Relaxed structures: P63/mmc Ti2AlN(0001) on P-3m1 La2O3(0001)

7 cells of Ti2AlN(0001) on 4 of La2O3(0001), with [1-540] along [11-20]; the film is strained by −0.3% and −0.3% in the plane and +0.2% along its normal. The learned potential PET-MAD placed the film on the substrate, for up to three pairs of terminations. DFT then relaxed up to 6 Å on each side of the interface, with the rest of the substrate held and the rest of the film rigid, and the same atoms of each slab alone.

The interface (14 Al, 24 La, 14 N, 36 O and 28 Ti atoms), relaxed in r2SCAN+rVV10:
116
Lattice="7.8482 0 0 -3.9241 6.7967 0 0 0 43.2" pbc="T T F"
O -0.001 2.262 6.643
O 3.923 2.262 6.643
O -1.963 5.66 6.643
O 1.961 5.66 6.643
La 1.959 1.127 7.271
La 5.883 1.127 7.271
La -0.003 4.525 7.271
La 3.921 4.525 7.271
O 0.003 0.007 8.806
O 3.927 0.007 8.806
O -1.959 3.405 8.806
O 1.965 3.405 8.806
La -0.003 2.263 10.3
La 3.921 2.263 10.3
La -1.965 5.662 10.3
La 1.959 5.662 10.3
O 1.964 1.134 10.974
O 5.888 1.134 10.974
O 0.002 4.532 10.974
O 3.926 4.532 10.974
O 0 2.266 12.739
O 3.924 2.266 12.739
O -1.962 5.664 12.739
O 1.962 5.664 12.739
La 1.962 1.133 13.398
La 5.886 1.133 13.398
La 0 4.531 13.398
La 3.924 4.531 13.398
O 0 0 14.888
O 3.924 0 14.888
O -1.962 3.398 14.888
O 1.962 3.398 14.888
La 0 2.266 16.379
La 3.924 2.266 16.379
La -1.962 5.664 16.379
La 1.962 5.664 16.379
O 1.962 1.133 17.037
O 5.886 1.133 17.037
O 0 4.531 17.037
O 3.924 4.531 17.037
O 0 2.264 18.84
O 3.92 2.279 18.814
O -1.973 5.652 18.814
O 1.976 5.66 18.813
La 1.97 1.118 19.476
La 5.871 1.131 19.476
La 0.008 4.544 19.475
La 3.923 4.53 19.502
O 0 6.793 21.027
O 0.065 0.062 21.058
O 5.91 3.31 21.058
O 1.874 3.424 21.056
La 0.002 2.264 22.335
La 3.893 2.278 22.448
La -1.957 5.619 22.444
La 1.991 5.685 22.447
O 3.92 4.53 23.031
O 6.585 0.966 23.928
O 1.763 1.828 23.931
O -0.482 4.017 23.926
Ti 3.929 4.533 25.112
Ti 0.587 0.654 25.252
Ti 3.287 1.599 25.33
Ti 6.164 2.571 25.251
Ti 1.109 3.578 25.252
Ti -1.058 5.446 25.328
Ti 1.708 6.554 25.33
N 0.004 2.268 26.404
N 2.817 3.254 26.402
N -2.255 4.21 26.402
N 3.376 6.135 26.402
N 2.233 0.302 26.454
N 5.036 1.321 26.453
N 0.593 5.18 26.454
Ti 3.929 0.001 27.613
Ti 6.734 0.974 27.602
Ti 1.683 1.945 27.602
Ti 4.493 2.932 27.567
Ti -0.556 3.883 27.602
Ti 2.261 4.845 27.568
Ti -2.815 5.822 27.568
Al 0.564 0.65 29.832
Al 3.367 1.621 29.832
Al 6.17 2.592 29.832
Al 1.125 3.563 29.832
Al 3.928 4.534 29.832
Al -1.117 5.505 29.832
Al 1.685 6.476 29.832
Ti 3.928 0.001 32.04
Ti 6.73 0.971 32.04
Ti 1.685 1.942 32.04
Ti 4.488 2.913 32.04
Ti -0.557 3.884 32.04
Ti 2.246 4.855 32.04
Ti -2.8 5.826 32.04
N 2.246 0.324 33.205
N 5.049 1.295 33.205
N 0.004 2.266 33.205
N 2.807 3.237 33.205
N -2.239 4.208 33.205
N 0.564 5.179 33.205
N 3.367 6.149 33.205
Ti 0.566 0.645 34.378
Ti 3.369 1.616 34.378
Ti 6.172 2.587 34.378
Ti 1.126 3.558 34.378
Ti 3.929 4.529 34.378
Ti -1.116 5.5 34.378
Ti 1.687 6.471 34.378
Al 6.737 0.966 36.608
Al 1.691 1.937 36.608
Al 4.494 2.908 36.608
Al -0.551 3.878 36.608
Al 2.252 4.849 36.608
Al -2.793 5.821 36.608
Al 0.01 6.791 36.608

The strained slab of P63/mmc Ti2AlN(0001) alone (14 Al, 14 N and 28 Ti atoms), relaxed in r2SCAN+rVV10:
56
Lattice="7.8482 0 0 -3.9241 6.7967 0 0 0 25.6" pbc="T T F"
Ti 0.568 0.652 7.139
Ti 3.371 1.623 7.139
Ti 6.174 2.594 7.139
Ti 1.129 3.565 7.139
Ti 3.932 4.536 7.139
Ti -1.113 5.507 7.139
Ti 1.689 6.478 7.139
N 2.25 0.329 8.274
N 5.053 1.3 8.274
N 0.007 2.271 8.274
N 2.81 3.242 8.274
N -2.235 4.213 8.274
N 0.568 5.184 8.274
N 3.371 6.155 8.274
Ti 3.931 0.005 9.439
Ti 6.734 0.977 9.439
Ti 1.689 1.948 9.439
Ti 4.492 2.918 9.439
Ti -0.553 3.889 9.439
Ti 2.25 4.86 9.439
Ti -2.796 5.831 9.439
Al 0.567 0.655 11.684
Al 3.37 1.626 11.684
Al 6.173 2.597 11.684
Al 1.128 3.568 11.684
Al 3.931 4.539 11.684
Al -1.115 5.51 11.684
Al 1.688 6.481 11.684
Ti 3.93 0.006 13.892
Ti 6.733 0.977 13.892
Ti 1.688 1.948 13.892
Ti 4.491 2.919 13.892
Ti -0.555 3.89 13.892
Ti 2.248 4.861 13.892
Ti -2.797 5.832 13.892
N 2.249 0.329 15.057
N 5.052 1.3 15.057
N 0.006 2.271 15.057
N 2.809 3.242 15.057
N -2.236 4.213 15.057
N 0.567 5.184 15.057
N 3.37 6.155 15.057
Ti 0.569 0.651 16.23
Ti 3.372 1.622 16.23
Ti 6.174 2.593 16.23
Ti 1.129 3.563 16.23
Ti 3.932 4.535 16.23
Ti -1.113 5.505 16.23
Ti 1.69 6.476 16.23
Al 3.936 0 18.46
Al 6.739 0.971 18.46
Al 1.694 1.942 18.46
Al 4.497 2.913 18.46
Al -0.548 3.884 18.46
Al 2.255 4.855 18.46
Al -2.791 5.826 18.46

The interface (14 Al, 24 La, 14 N, 36 O and 28 Ti atoms), relaxed in r2SCAN+rVV10:
116
Lattice="7.8482 0 0 -3.9241 6.7967 0 0 0 43.2" pbc="T T F"
O -0.001 2.262 6.577
O 3.923 2.262 6.577
O -1.963 5.66 6.577
O 1.961 5.66 6.577
La 1.959 1.127 7.205
La 5.883 1.127 7.205
La -0.003 4.525 7.205
La 3.921 4.525 7.205
O 0.003 0.007 8.739
O 3.927 0.007 8.739
O -1.959 3.405 8.739
O 1.965 3.405 8.739
La -0.003 2.263 10.234
La 3.921 2.263 10.234
La -1.965 5.662 10.234
La 1.959 5.662 10.234
O 1.964 1.134 10.907
O 5.888 1.134 10.907
O 0.002 4.532 10.907
O 3.926 4.532 10.907
O 0 2.266 12.673
O 3.924 2.266 12.673
O -1.962 5.664 12.673
O 1.962 5.664 12.673
La 1.962 1.133 13.331
La 5.886 1.133 13.331
La 0 4.531 13.331
La 3.924 4.531 13.331
O 0 0 14.822
O 3.924 0 14.822
O -1.962 3.398 14.822
O 1.962 3.398 14.822
La 0 2.266 16.312
La 3.924 2.266 16.312
La -1.962 5.664 16.312
La 1.962 5.664 16.312
O 1.962 1.133 16.97
O 5.886 1.133 16.97
O 0 4.531 16.97
O 3.924 4.531 16.97
O 1.962 5.664 18.647
O 3.905 2.244 18.838
O 0.028 2.259 18.836
O -1.971 5.691 18.838
La 1.962 1.133 19.445
La 5.898 1.08 19.435
La 3.871 4.548 19.435
La 0.039 4.568 19.434
O -1.957 3.396 21
O 1.888 3.791 21.008
O 3.62 6.535 21.009
O 0.377 6.663 21.01
O 1.961 1.132 21.884
La 3.969 2.166 22.39
La 0.058 2.354 22.386
La -2.067 5.673 22.389
La 1.962 5.663 22.528
O 6.048 1.401 23.415
O 4.077 4.256 23.41
O -0.313 4.532 23.412
Al 6.317 1.578 25.213
Al 4.093 3.938 25.209
Al -0.597 4.675 25.211
Al 3.519 0.758 25.381
Al 1.504 2.659 25.381
Al -3.055 6.762 25.385
Al 1.963 5.663 25.614
Ti 4.752 2.109 27.493
Ti -0.284 3.056 27.492
Ti -2.51 5.017 27.494
Ti 7.011 0.168 27.603
Ti 1.961 1.129 27.646
Ti 2.528 4.033 27.601
Ti 0.268 5.982 27.601
N 5.316 0.493 28.734
N 0.274 1.467 28.749
N 3.1 2.422 28.749
N 5.887 3.394 28.681
N 0.836 4.351 28.734
N 3.66 5.338 28.734
N -1.41 6.294 28.749
Ti 3.654 0.808 29.912
Ti 6.442 1.789 29.889
Ti 1.396 2.752 29.911
Ti 4.221 3.716 29.889
Ti -0.848 4.676 29.888
Ti 1.964 5.659 29.907
Ti -3.083 6.621 29.913
Al 7.008 0.157 32.13
Al 1.963 1.128 32.13
Al 4.766 2.099 32.13
Al -0.28 3.07 32.13
Al 2.523 4.041 32.13
Al -2.522 5.011 32.13
Al 0.281 5.982 32.13
Ti 3.643 0.804 34.351
Ti 6.446 1.775 34.351
Ti 1.401 2.746 34.351
Ti 4.204 3.717 34.351
Ti -0.842 4.688 34.351
Ti 1.961 5.659 34.351
Ti -3.084 6.629 34.351
N 5.323 0.481 35.511
N 0.278 1.452 35.511
N 3.081 2.423 35.511
N 5.884 3.394 35.511
N 0.838 4.365 35.511
N 3.641 5.336 35.511
N -1.404 6.307 35.511
Ti 7.004 0.155 36.673
Ti 1.959 1.126 36.673
Ti 4.762 2.097 36.673
Ti -0.283 3.067 36.673
Ti 2.519 4.038 36.673
Ti -2.526 5.01 36.673
Ti 0.277 5.98 36.673

The strained slab of P63/mmc Ti2AlN(0001) alone (14 Al, 14 N and 28 Ti atoms), relaxed in r2SCAN+rVV10:
56
Lattice="7.8482 0 0 -3.9241 6.7967 0 0 0 25.6" pbc="T T F"
Al 3.643 0.804 7.124
Al 6.446 1.774 7.124
Al 1.4 2.745 7.124
Al 4.203 3.716 7.124
Al -0.842 4.688 7.124
Al 1.961 5.658 7.124
Al -3.084 6.629 7.124
Ti 7.005 0.154 9.346
Ti 1.96 1.125 9.346
Ti 4.763 2.096 9.345
Ti -0.282 3.067 9.345
Ti 2.521 4.038 9.345
Ti -2.524 5.009 9.345
Ti 0.279 5.98 9.345
N 5.325 0.478 10.528
N 0.28 1.449 10.528
N 3.083 2.42 10.528
N 5.886 3.391 10.528
N 0.841 4.362 10.528
N 3.643 5.333 10.528
N -1.402 6.304 10.528
Ti 3.645 0.802 11.692
Ti 6.448 1.773 11.692
Ti 1.403 2.744 11.692
Ti 4.205 3.715 11.692
Ti -0.84 4.686 11.692
Ti 1.963 5.657 11.692
Ti -3.082 6.628 11.692
Al 7.007 0.154 13.917
Al 1.962 1.125 13.917
Al 4.764 2.096 13.917
Al -0.281 3.067 13.917
Al 2.522 4.038 13.917
Al -2.523 5.009 13.917
Al 0.28 5.98 13.917
Ti 3.642 0.801 16.138
Ti 6.445 1.772 16.138
Ti 1.4 2.743 16.138
Ti 4.203 3.714 16.138
Ti -0.843 4.685 16.138
Ti 1.96 5.656 16.138
Ti -3.085 6.627 16.138
N 5.322 0.478 17.298
N 0.277 1.449 17.298
N 3.08 2.42 17.298
N 5.883 3.391 17.298
N 0.837 4.362 17.298
N 3.64 5.333 17.298
N -1.405 6.304 17.298
Ti 7.003 0.152 18.46
Ti 1.958 1.123 18.46
Ti 4.761 2.094 18.46
Ti -0.284 3.065 18.46
Ti 2.518 4.036 18.46
Ti -2.527 5.007 18.46
Ti 0.276 5.978 18.46
